Relaxed surfaces of Zr3Al4O12 (P4/nbm)

Miller indices refer to the conventional cell with roughly a = 9.6 Å, c = 4.7 Å. A slab's termination, or an adsorbate's site, needn't be the most stable one. Unless it was free, the lattice is the bulk crystal's, which may come from another functional.

A (310) slab (32 Al, 96 O and 24 Zr atoms), relaxed in r2SCAN with the first 56 atoms held:
152
Lattice="4.7889 0 0 0 30.4617 0 0 0 27.1068" pbc="T T F"
Al 0 10.101 11.37
Al 0 25.332 11.37
O 0.852 13.756 11.461
O 3.936 28.986 11.461
Al 0 2.352 11.637
Al 0 17.582 11.637
O 1.278 5.71 11.982
O 3.511 20.941 11.982
Zr 2.394 0 12.198
O 3.936 3.832 12.15
Zr 2.394 7.615 12.198
O 3.936 11.399 12.246
Zr 2.394 15.231 12.198
O 0.852 19.063 12.15
Zr 2.394 22.846 12.198
O 0.852 26.63 12.246
O 1.278 9.521 12.415
O 3.511 24.751 12.415
Al 0 12.879 12.759
Al 0 28.11 12.759
O 0.852 1.475 12.936
O 3.936 16.706 12.936
Al 0 5.13 13.027
Al 0 20.361 13.027
O 3.511 13.924 13.339
O 1.278 29.155 13.339
O 3.511 6.221 13.514
O 1.278 21.452 13.514
O 3.511 8.932 13.592
O 1.278 24.163 13.592
Zr 2.394 10.662 13.721
Zr 2.394 25.892 13.721
O 1.278 12.391 13.85
O 1.278 15.102 13.928
O 3.511 27.622 13.85
O 3.511 30.333 13.928
O 1.278 7.399 14.103
O 3.511 22.63 14.103
Al 0 0.962 14.416
Al 0 16.193 14.416
O 0.852 4.617 14.507
O 3.936 19.848 14.507
Al 0 8.444 14.684
Al 0 23.675 14.684
O 3.511 11.803 15.028
O 1.278 27.034 15.028
Zr 2.394 6.092 15.244
O 0.852 9.924 15.196
Zr 2.394 13.708 15.244
Zr 2.394 21.323 15.244
O 3.936 25.155 15.196
Zr 2.394 28.939 15.244
O 3.936 2.261 15.292
O 0.852 17.492 15.292
O 1.278 0.382 15.461
O 3.511 15.613 15.461
O 1.722 0.001 7.477
O 0.833 12.392 7.469
O 3.066 15.232 7.477
O 3.956 27.623 7.469
O 1.025 2.466 7.914
O 3.764 17.697 7.914
Zr 2.393 13.496 7.954
Zr 2.396 28.727 7.954
O 3.228 10.672 8.165
O 1.561 25.903 8.165
O 3.86 7.716 8.486
O 0.929 22.947 8.486
Al 4.678 11.511 8.634
Al 0.111 26.742 8.634
Al 0.308 3.643 8.911
Al 4.481 18.874 8.911
Zr 2.259 1.367 8.952
O 1.215 14.797 8.97
Zr 2.53 16.597 8.952
O 3.574 30.028 8.97
Zr 2.609 9.062 9.147
Zr 2.18 24.293 9.147
O 3.394 3.437 9.215
O 0.905 5.272 9.199
O 1.395 18.668 9.215
O 3.884 20.503 9.199
O 3.816 12.951 9.373
O 0.973 28.181 9.373
Al 0.041 6.793 9.62
Al 4.748 22.024 9.62
O 0.766 10.561 9.825
O 4.023 25.792 9.825
Al 4.773 14.274 10.037
Al 0.016 29.504 10.037
O 1.304 7.819 10.279
O 3.485 23.05 10.279
O 1.241 0.214 10.426
O 3.547 15.445 10.426
O 1.122 2.961 10.451
O 3.667 18.192 10.451
Zr 2.492 4.625 10.688
Zr 2.297 19.856 10.688
O 3.579 6.286 10.799
O 1.209 21.516 10.799
O 3.501 9.005 10.933
O 1.288 24.236 10.933
O 3.457 1.346 11.115
O 1.331 16.577 11.115
Al 4.776 3.748 15.743
Al 0.013 18.979 15.743
O 3.913 7.48 15.991
O 0.876 22.711 15.991
Al 4.784 11.245 16.086
Al 0.005 26.475 16.086
O 3.398 4.655 16.241
O 1.391 19.886 16.241
O 1.298 12.342 16.526
O 3.491 27.573 16.526
O 1.197 15.05 16.616
O 3.592 30.281 16.616
Zr 2.498 1.475 16.721
Zr 2.291 16.706 16.721
O 1.121 3.125 16.926
O 3.668 18.356 16.926
O 1.258 5.968 17.014
O 3.531 21.199 17.014
O 3.501 13.565 17.145
O 1.288 28.796 17.145
Al 4.642 6.942 17.595
Al 0.147 22.173 17.595
O 4.064 10.845 17.656
O 0.725 26.076 17.656
Al 4.73 14.625 17.811
Al 0.059 29.856 17.811
O 3.45 2.636 18.175
Zr 2.392 4.617 18.217
O 1.339 17.866 18.175
Zr 2.397 19.848 18.217
O 0.946 0.882 18.256
Zr 2.184 12.426 18.319
O 3.843 16.113 18.256
Zr 2.605 27.657 18.319
Al 0.363 2.53 18.547
O 0.444 8.266 18.474
Al 4.425 17.76 18.547
O 4.345 23.497 18.474
Al 0.338 9.896 18.642
Al 4.45 25.127 18.642
O 3.682 5.947 18.662
O 1.107 21.178 18.662
O 0.909 13.741 18.972
O 3.88 28.972 18.972
O 1.602 10.829 19.291
O 3.187 26.06 19.291
O 1.141 3.737 19.478
O 3.647 18.968 19.478

A (221) slab (32 Al, 96 O and 24 Zr atoms), relaxed in r2SCAN with the first 64 atoms held:
152
Lattice="13.584 0 0 6.7531 11.7865 0 0 0 25.6936" pbc="T T F"
O 3.22 2.627 10.798
O 14.049 7.381 10.798
O 15.051 4.787 10.921
O 6.605 7.764 11.009
Al 10.096 0.12 11.337
O 13.857 2.239 11.348
Al 8.539 2.807 11.337
O 12.247 5.017 11.348
Al 6.681 6.013 11.337
Al 5.123 8.701 11.337
Zr 0.058 0.034 11.459
Zr 5.143 2.98 11.459
Zr 11.935 2.98 11.459
Zr 10.227 5.927 11.459
Zr 8.519 8.874 11.459
Zr 15.311 8.874 11.459
O 11.622 0.944 11.57
Al 15.331 3.153 11.581
O 10.012 3.721 11.57
Al 13.773 5.841 11.581
Al 11.915 9.047 11.581
Al 10.358 11.734 11.581
O 10.433 9.983 11.909
O 8.818 1.174 11.997
O 7.065 3.334 12.12
O 16.573 10.366 12.12
O 2.079 0.444 12.279
O 11.587 7.476 12.279
O 4.882 0.923 12.353
O 13.397 9.671 12.353
O 8.867 7.22 12.643
O 7.257 9.997 12.643
O 6.405 5.793 13.051
O 18.379 8.57 13.051
O 2.026 3.081 13.341
O 13.849 6.12 13.341
O 4.83 3.56 13.414
O 15.659 8.314 13.414
O 13.428 0.67 13.574
O 10.673 5.425 13.574
O 11.674 2.83 13.697
O 16.812 5.807 13.784
O 10.48 0.283 14.124
Al 5.162 0.851 14.113
O 8.871 3.06 14.124
Al 3.304 4.056 14.113
Al 15.331 6.744 14.113
Al 13.473 9.949 14.113
Zr 1.766 1.024 14.234
Zr 8.558 1.024 14.234
Zr 6.85 3.97 14.234
Zr 5.143 6.917 14.234
Zr 11.935 6.917 14.234
Zr 17.019 9.863 14.234
O 6.636 1.765 14.345
O 14.999 10.774 14.345
Al 11.954 1.197 14.356
Al 10.396 3.884 14.356
Al 8.539 7.09 14.356
Al 6.981 9.777 14.356
O 7.057 8.026 14.685
O 12.195 11.004 14.772
O 3.688 1.377 14.895
O 13.197 8.409 14.895
O 4.475 0.668 7.449
O 12.973 9.444 7.449
O 8.836 6.688 7.874
O 6.781 10.235 7.874
O 6.704 4.16 8.081
O 9.821 9.628 8.136
O 17.111 9.642 8.081
O 7.494 0.407 8.312
O 3.788 3.936 8.349
O 15.467 7.224 8.349
Zr 11.673 10.701 8.342
O 1.694 0.757 8.423
O 11.668 6.987 8.423
O 4.35 6.458 8.459
Al 10.053 7.794 8.527
Al 8.344 10.741 8.527
O 15.072 3.215 8.577
O 13.698 5.586 8.577
Zr 3.453 1.824 8.709
Al 5.187 4.925 8.72
Al 17.02 7.946 8.72
Zr 13.468 7.983 8.709
Al 7.062 2.066 8.761
Zr 8.496 4.991 8.752
Zr 18.723 10.784 8.752
Al 15.472 10.994 8.761
Zr 15.663 5.141 8.882
Al 13.817 2.102 9.007
Al 12.108 5.05 9.007
O 12.415 3.259 9.31
O 12.95 0.647 9.407
O 10.415 5.022 9.407
O 5.578 2.17 9.643
O 8.396 2.834 9.574
O 14.824 9.655 9.643
O 16.802 11.77 9.574
O 3.915 0.049 9.863
O 12.158 9.266 9.863
O 9.728 7.707 10.275
O 8.108 10.503 10.275
O 5.462 4.949 10.524
O 17.178 8.172 10.524
O 8.202 5.506 10.654
O 19.023 10.273 10.654
O 8.222 5.518 15.04
O 19.044 10.285 15.04
O 10.068 7.619 15.169
O 8.2 10.841 15.169
O 5.554 5.287 15.419
O 17.517 8.084 15.419
O 2.994 3.955 15.831
O 15.088 6.525 15.831
O 12.096 1.17 16.12
O 1.331 1.834 16.05
O 10.444 4.021 16.12
O 12.422 6.136 16.05
O 7.542 3.357 16.286
O 16.831 10.769 16.286
O 8.078 0.745 16.383
Al 6.676 1.903 16.687
Al 15.138 10.74 16.687
Zr 11.583 10.65 16.811
Al 13.431 1.938 16.933
Al 11.774 4.797 16.933
Zr 8.523 5.007 16.942
Zr 18.75 10.799 16.942
Zr 3.455 2.18 16.984
Al 10.226 7.845 16.974
Zr 13.778 7.808 16.984
Al 8.475 10.866 16.974
O 5.421 0.789 17.116
O 13.548 10.204 17.116
Al 5.318 5.049 17.166
Al 17.193 7.997 17.166
O 9.311 9.333 17.235
O 3.121 0.068 17.344
O 5.215 3.247 17.271
O 11.779 8.567 17.344
O 15.578 8.804 17.271
O 12.999 3.597 17.381
Zr 15.573 5.089 17.352
O 10.135 6.149 17.613
O 3.841 6.162 17.558
O 6.958 11.63 17.613
O 6.881 5.555 17.819
O 18.409 9.102 17.819
O 2.434 3.336 18.245
O 14.273 6.347 18.245

A (310) slab (32 Al, 96 O and 24 Zr atoms), relaxed in r2SCAN with the first 58 atoms held:
152
Lattice="4.7889 0 0 0 30.4617 0 0 0 27.4425" pbc="T T F"
O 0.852 13.756 11.461
O 3.936 28.986 11.461
Al 0 2.352 11.637
Al 0 17.582 11.637
O 1.278 5.71 11.982
O 3.511 20.941 11.982
Zr 2.394 0 12.198
O 3.936 3.832 12.15
Zr 2.394 7.615 12.198
O 3.936 11.399 12.246
Zr 2.394 15.231 12.198
O 0.852 19.063 12.15
Zr 2.394 22.846 12.198
O 0.852 26.63 12.246
O 1.278 9.521 12.415
O 3.511 24.751 12.415
Al 0 12.879 12.759
Al 0 28.11 12.759
O 0.852 1.475 12.936
O 3.936 16.706 12.936
Al 0 5.13 13.027
Al 0 20.361 13.027
O 3.511 13.924 13.339
O 1.278 29.155 13.339
O 3.511 6.221 13.514
O 1.278 21.452 13.514
O 3.511 8.932 13.592
O 1.278 24.163 13.592
Zr 2.394 10.662 13.721
Zr 2.394 25.892 13.721
O 1.278 12.391 13.85
O 1.278 15.102 13.928
O 3.511 27.622 13.85
O 3.511 30.333 13.928
O 1.278 7.399 14.103
O 3.511 22.63 14.103
Al 0 0.962 14.416
Al 0 16.193 14.416
O 0.852 4.617 14.507
O 3.936 19.848 14.507
Al 0 8.444 14.684
Al 0 23.675 14.684
O 3.511 11.803 15.028
O 1.278 27.034 15.028
Zr 2.394 6.092 15.244
O 0.852 9.924 15.196
Zr 2.394 13.708 15.244
Zr 2.394 21.323 15.244
O 3.936 25.155 15.196
Zr 2.394 28.939 15.244
O 3.936 2.261 15.292
O 0.852 17.492 15.292
O 1.278 0.382 15.461
O 3.511 15.613 15.461
Al 0 3.741 15.805
Al 0 18.972 15.805
O 3.936 7.568 15.982
O 0.852 22.798 15.982
O 0.764 12.132 7.384
O 3.221 25.371 7.752
O 1.209 2.413 7.928
Zr 2.352 13.01 7.917
O 3.768 17.413 7.989
O 3.045 10.944 8.244
O 0.936 22.872 8.399
O 3.859 7.807 8.459
Al 4.636 11.498 8.73
O 1.445 14.729 8.739
O 4.527 28.148 8.732
O 3.826 0.3 8.816
Al 0.375 3.585 8.85
Al 4.129 26.496 8.754
Al 4.46 18.776 8.873
O 0.91 5.258 9.144
O 3.875 20.403 9.11
Zr 2.164 24.339 9.073
Zr 2.372 1.431 9.217
Zr 2.558 9.047 9.189
Zr 2.401 16.727 9.194
O 1.371 18.55 9.175
O 3.467 3.482 9.275
O 3.972 13.086 9.252
O 0.802 25.764 9.461
Al 0.028 6.758 9.551
Al 4.737 22.102 9.557
O 0.725 10.528 9.831
Al 4.588 29.472 9.78
Al 0.137 14.386 9.99
O 1.295 7.821 10.181
O 3.333 22.89 10.224
O 3.363 25.852 10.247
O 3.561 15.43 10.39
O 3.627 18.12 10.431
O 1.308 30.418 10.367
O 1.132 2.98 10.479
Zr 2.386 20.018 10.604
Zr 2.521 4.612 10.713
O 1.064 21.344 10.742
O 3.568 6.323 10.751
O 3.479 9.038 10.907
O 1.239 16.492 11.009
O 1.078 23.887 11.088
O 3.369 1.458 11.215
Al 0.026 25.354 11.2
Al 4.782 10.098 11.42
Al 4.782 26.456 16.023
O 3.369 4.634 16.227
Al 0.026 11.2 16.242
O 1.078 12.667 16.355
O 1.239 20.062 16.433
O 3.479 27.516 16.536
Zr 2.521 1.48 16.729
O 1.064 15.21 16.7
O 3.568 30.231 16.691
Zr 2.386 16.536 16.839
O 1.132 3.112 16.964
O 3.627 18.434 17.012
O 1.308 6.136 17.075
O 3.561 21.124 17.052
O 3.363 10.702 17.196
O 3.333 13.664 17.219
O 1.295 28.733 17.262
Al 0.137 22.168 17.452
O 0.725 26.026 17.611
Al 4.588 7.082 17.663
Al 4.737 14.452 17.886
Al 0.028 29.796 17.892
O 0.802 10.79 17.982
O 3.467 2.61 18.168
Zr 2.372 4.661 18.225
Zr 2.401 19.827 18.248
O 3.972 23.468 18.191
O 0.91 0.834 18.299
O 3.875 16.151 18.333
O 1.371 18.004 18.268
Zr 2.558 27.507 18.253
Zr 2.164 12.215 18.37
Al 0.375 2.507 18.593
O 3.826 5.793 18.626
Al 4.46 17.778 18.569
O 4.527 8.406 18.71
Al 4.129 10.058 18.688
O 1.445 21.825 18.703
Al 4.636 25.056 18.713
O 0.936 13.682 19.043
O 3.859 28.747 18.984
O 3.045 25.61 19.198
O 1.209 3.68 19.514
O 3.768 19.141 19.453
Zr 2.352 23.544 19.526
O 3.221 11.183 19.69
O 0.764 24.422 20.058

A (110) slab (16 Al, 48 O and 12 Zr atoms), relaxed in r2SCAN with the first 28 atoms held:
76
Lattice="4.7889 0 0 0 13.6229 0 0 0 27.6319" pbc="T T F"
Zr 2.394 0 11.564
O 3.936 1.649 11.564
O 3.936 5.162 11.564
Zr 2.394 6.811 11.564
O 0.852 8.461 11.564
O 0.852 11.974 11.564
Al 0 1.853 13.117
Al 0 4.959 13.117
Al 0 8.664 13.117
Al 0 11.77 13.117
O 1.278 0.658 13.169
O 1.278 6.153 13.169
O 3.511 7.47 13.169
O 3.511 12.965 13.169
O 0.852 3.406 13.32
O 3.936 10.217 13.32
O 3.511 1.801 14.311
O 3.511 5.011 14.311
O 1.278 8.612 14.311
O 1.278 11.822 14.311
Zr 2.394 0 14.97
Zr 2.394 3.406 14.97
Zr 2.394 6.811 14.97
Zr 2.394 10.217 14.97
O 1.278 1.801 15.628
O 1.278 5.011 15.628
O 3.511 8.612 15.628
O 3.511 11.822 15.628
O 1.539 1.628 7.305
O 1.54 5.182 7.302
O 3.249 8.441 7.302
O 3.25 11.995 7.305
Zr 2.124 3.407 8.089
Zr 2.664 10.216 8.089
Zr 2.394 0 8.221
Zr 2.394 6.811 8.22
O 3.525 1.842 8.744
O 3.524 4.966 8.742
O 1.265 8.656 8.742
O 1.264 11.781 8.744
O 0.816 3.408 9.721
O 3.973 10.215 9.721
O 1.257 0.669 9.987
Al 4.732 1.841 9.979
Al 4.731 4.976 9.979
O 1.255 6.147 9.979
O 3.534 7.476 9.979
Al 0.058 8.647 9.979
Al 0.056 11.782 9.979
O 3.532 12.954 9.987
O 3.953 3.476 16.67
O 0.836 10.146 16.67
O 3.504 0.729 16.767
Al 0.002 1.92 16.808
Al 0.016 5.075 16.833
O 3.529 6.258 16.78
O 1.26 7.365 16.78
Al 4.773 8.548 16.833
Al 4.787 11.703 16.808
O 1.285 12.893 16.767
Zr 2.394 0 18.307
O 0.945 1.615 18.286
O 3.844 12.008 18.286
O 0.868 5.112 18.419
O 3.921 8.511 18.419
Zr 2.394 6.811 18.534
Al 4.648 4.475 19.697
Al 0.141 9.147 19.697
O 3.34 5.566 19.773
O 1.448 8.057 19.773
Al 0.262 1.348 19.906
Al 4.527 12.275 19.906
O 3.624 0.311 19.989
O 1.165 13.312 19.989
O 0.049 2.968 20.454
O 4.74 10.654 20.454

A (201) slab (32 Al, 96 O and 24 Zr atoms), relaxed in r2SCAN:
152
Lattice="9.6328 0 0 0 13.584 0 0 0 29.0283" pbc="T T F"
O 3.747 11.641 7.55
O 1.684 8.785 7.948
O 3.706 1.098 7.951
O 8.292 1.691 8.122
Al 2.71 10.134 8.063
Zr 2.487 13.191 8.136
Al 7.32 3.034 8.262
O 7.963 4.571 8.393
O 1.446 11.341 8.422
O 5.69 3.059 8.799
O 9.526 6.876 8.983
O 4.114 9.599 8.98
O 0.704 0.085 9.088
O 3.112 3.943 9.134
O 6.601 10.426 9.127
Al 4.815 1.532 9.214
Al 0.543 8.469 9.201
Zr 5.127 11.63 9.227
Al 9.447 1.58 9.419
O 5.941 0.153 9.516
Zr 4.664 4.956 9.457
Zr 9.405 5.102 9.642
O 6.07 6.698 9.626
Al 4.805 8.08 9.583
O 0.651 3.112 9.652
O 3.546 6.837 9.653
O 9.137 9.858 9.683
O 3.285 12.815 9.935
Zr 0.223 11.683 9.976
O 8.016 12.197 10.581
Al 7.169 0.129 10.838
O 4.12 1.919 10.796
O 8.471 1.359 10.905
O 1.543 5.308 10.869
O 1.27 8.245 10.897
Zr 2.329 3.338 10.975
Al 2.364 6.848 10.988
O 5.463 8.76 11.032
Zr 7.238 10.114 11.034
Al 7.005 6.785 11.171
O 5.492 11.493 11.241
O 4.304 4.674 11.331
O 8.242 5.451 11.361
Al 2.537 13.443 11.412
O 1.587 1.329 11.521
O 8.025 8.17 11.473
O 1.29 12.182 11.676
O 9.072 10.447 12.326
O 6.412 0.445 12.392
O 0.418 3.57 12.422
O 3.214 7.158 12.505
O 5.946 6.596 12.588
Zr 0.063 8.465 12.642
O 3.75 13.377 12.66
Zr 4.859 1.727 12.755
Zr 9.594 1.653 12.786
Al 9.29 5.099 12.837
Al 4.68 11.85 12.76
Al 5.06 5.089 12.872
Zr 4.789 8.493 12.916
O 3.192 2.954 13.036
O 6.008 3.602 13.145
O 0.598 6.551 13.125
O 6.405 9.757 13.11
O 3.664 10.409 13.13
Al 0.184 11.845 13.084
O 8.904 13.312 13.196
O 8.037 1.964 14.138
O 1.538 8.783 14.09
O 5.603 12.152 14.226
O 4.154 5.37 14.34
Al 7.226 3.487 14.448
O 8.427 4.801 14.366
Al 2.41 10.272 14.402
Zr 2.392 6.711 14.51
O 8.463 8.722 14.543
O 1.17 11.538 14.485
Zr 7.241 13.549 14.518
Al 2.407 3.188 14.58
Al 7.223 9.987 14.626
O 5.479 1.305 14.688
O 1.206 1.874 14.662
O 4.03 8.107 14.802
O 1.596 4.711 14.89
O 8.095 11.476 14.938
O 0.729 6.947 15.833
O 9.035 0.124 15.903
O 3.625 3.073 15.883
Al 9.449 8.414 15.944
O 5.969 9.851 15.899
O 3.227 10.502 15.919
O 6.441 3.721 15.993
Zr 4.843 11.766 16.112
Al 0.343 1.576 16.191
Al 4.573 1.586 16.156
Zr 0.039 5.022 16.242
Zr 4.773 4.949 16.273
Al 4.952 8.409 16.268
O 3.687 0.079 16.44
O 5.883 6.882 16.368
Zr 9.57 11.794 16.386
O 6.419 13.101 16.523
O 9.215 3.105 16.606
O 3.221 6.23 16.636
O 0.561 9.812 16.702
O 8.343 8.077 17.353
O 8.046 5.346 17.508
Al 7.095 6.816 17.616
O 1.608 12.089 17.556
O 1.391 1.224 17.667
O 5.329 2.001 17.697
O 4.141 8.766 17.787
Al 2.627 13.475 17.857
Zr 2.395 10.145 17.994
O 4.17 11.5 17.996
Al 7.269 13.412 18.041
Zr 7.304 3.338 18.053
O 1.162 5.316 18.123
O 8.363 12.014 18.132
O 8.09 1.367 18.159
O 5.513 4.756 18.232
Al 2.464 6.546 18.19
O 1.616 8.062 18.447
O 6.348 7.444 19.094
Zr 9.41 8.576 19.052
O 0.496 10.401 19.346
Zr 0.228 1.573 19.387
O 8.982 3.563 19.376
Al 4.828 12.18 19.445
O 6.087 13.422 19.375
O 3.562 13.561 19.402
O 3.692 6.523 19.513
Zr 4.968 1.719 19.571
Al 0.186 5.095 19.61
Al 4.817 5.143 19.814
Zr 4.506 8.63 19.801
Al 9.09 11.79 19.827
O 6.521 2.733 19.895
O 8.928 6.59 19.941
O 3.032 9.833 19.901
O 5.518 10.66 20.049
O 0.107 13.383 20.046
O 3.943 3.616 20.229
O 1.67 2.105 20.636
O 8.187 8.919 20.606
Al 2.313 3.641 20.766
O 1.341 4.984 20.906
Zr 7.146 7.068 20.893
Al 6.923 10.125 20.965
O 5.927 5.577 21.077
O 7.949 11.474 21.081
O 5.886 8.619 21.478
